Relaxed crystal structures

Zn2P2S6 (C2/m), relaxed in rev-vdW-DF2:
{"group": "C2/m", "cell": {"a": 5.969, "b": 10.337, "c": 6.741, "beta": 107.06}, "sites": [["Zn", "4g", 0, 0.3324, 0], ["P", "4i", 0.0571, 0, 0.1717], ["S", "4i", 0.7498, 0, 0.2491], ["S", "8j", 0.2491, 0.1662, 0.2509]]}

ZnSiP2 (I-42d), relaxed in rev-vdW-DF2:
{"group": "I-42d", "cell": {"a": 5.394, "c": 10.504}, "sites": [["Zn", "4a", 0, 0, 0], ["Si", "4b", 0, 0, 0.5], ["P", "8d", 0.2661, 0.25, 0.125]]}

Tl3PS4 (I-43m), relaxed in rev-vdW-DF2:
{"group": "I-43m", "cell": {"a": 7.594}, "sites": [["Tl", "6b", 0, 0.5, 0.5], ["P", "2a", 0, 0, 0], ["S", "8c", 0.1577, 0.1577, 0.1577]]}

Tl2CuPS4 (C222), relaxed in rev-vdW-DF2:
{"group": "C222", "cell": {"a": 5.201, "b": 13.108, "c": 5.116}, "sites": [["P", "2a", 0, 0, 0], ["Cu", "2c", 0.5, 0, 0.5], ["S", "8l", 0.2278, 0.0962, 0.2263], ["Tl", "4k", 0.25, 0.25, 0.7459]]}

Tl2AgPS4 (C222), relaxed in rev-vdW-DF2:
{"group": "C222", "cell": {"a": 5.536, "b": 12.676, "c": 5.378}, "sites": [["P", "2a", 0, 0, 0], ["Ag", "2c", 0.5, 0, 0.5], ["S", "8l", 0.212, 0.1017, 0.209], ["Tl", "4k", 0.25, 0.25, 0.7408]]}

TlAl2PS2 (P-4m2), relaxed in rev-vdW-DF2:
{"group": "P-4m2", "cell": {"a": 3.755, "c": 9.551}, "sites": [["P", "1a", 0, 0, 0], ["Al", "2g", 0, 0.5, 0.1473], ["S", "2f", 0.5, 0.5, 0.2883], ["Tl", "1d", 0, 0, 0.5]]}

TlAl3P2S2 (I-4m2), relaxed in rev-vdW-DF2:
{"group": "I-4m2", "cell": {"a": 3.793, "c": 24.535}, "sites": [["Al", "2a", 0, 0, 0], ["P", "4f", 0, 0.5, 0.0572], ["Al", "4e", 0, 0, 0.3861], ["S", "4f", 0, 0.5, 0.8318], ["Tl", "2c", 0, 0.5, 0.25]]}

TlSc2PS2 (P-3m1), relaxed in rev-vdW-DF2:
{"group": "P-3m1", "cell": {"a": 3.76, "c": 10.495}, "sites": [["P", "1a", 0, 0, 0], ["Sc", "2d", "1/3", "2/3", 0.1476], ["S", "2d", "1/3", "2/3", 0.7192], ["Tl", "1b", 0, 0, 0.5]]}

TlAl3P2Se2 (I-4m2), relaxed in rev-vdW-DF2:
{"group": "I-4m2", "cell": {"a": 3.873, "c": 25.027}, "sites": [["Al", "2a", 0, 0, 0], ["P", "4f", 0, 0.5, 0.055], ["Al", "4e", 0, 0, 0.3902], ["Se", "4f", 0, 0.5, 0.8312], ["Tl", "2c", 0, 0.5, 0.25]]}

TlAl4P3S2 (P-4m2), relaxed in rev-vdW-DF2:
{"group": "P-4m2", "cell": {"a": 3.812, "c": 15.003}, "sites": [["P", "1a", 0, 0, 0], ["Al", "2g", 0, 0.5, 0.0931], ["P", "2f", 0.5, 0.5, 0.1861], ["Al", "2g", 0, 0.5, 0.7215], ["S", "2e", 0, 0, 0.3668], ["Tl", "1c", 0.5, 0.5, 0.5]]}

TlAl3P2S2 (Amm2), relaxed in rev-vdW-DF2:
{"group": "Amm2", "cell": {"a": 3.819, "b": 3.813, "c": 25.05}, "sites": [["Al", "2a", 0, 0, 0], ["P", "2a", 0, 0, 0.5559], ["P", "2b", 0.5, 0, 0.9446], ["Al", "2b", 0.5, 0, 0.611], ["Al", "2b", 0.5, 0, 0.389], ["S", "2b", 0.5, 0, 0.1641], ["S", "2a", 0, 0, 0.3376], ["Tl", "2a", 0, 0, 0.741]]}

TlAl3P2S2 (P3m1), relaxed in rev-vdW-DF2:
{"group": "P3m1", "cell": {"a": 3.845, "c": 14.436}, "sites": [["S", "1a", 0, 0, 0], ["Al", "1b", "1/3", "2/3", 0.0609], ["P", "1b", "1/3", "2/3", 0.2213], ["Al", "1c", "2/3", "1/3", 0.2809], ["P", "1c", "2/3", "1/3", 0.4421], ["Al", "1a", 0, 0, 0.5009], ["S", "1a", 0, 0, 0.6535], ["Tl", "1c", "2/3", "1/3", 0.7707]]}
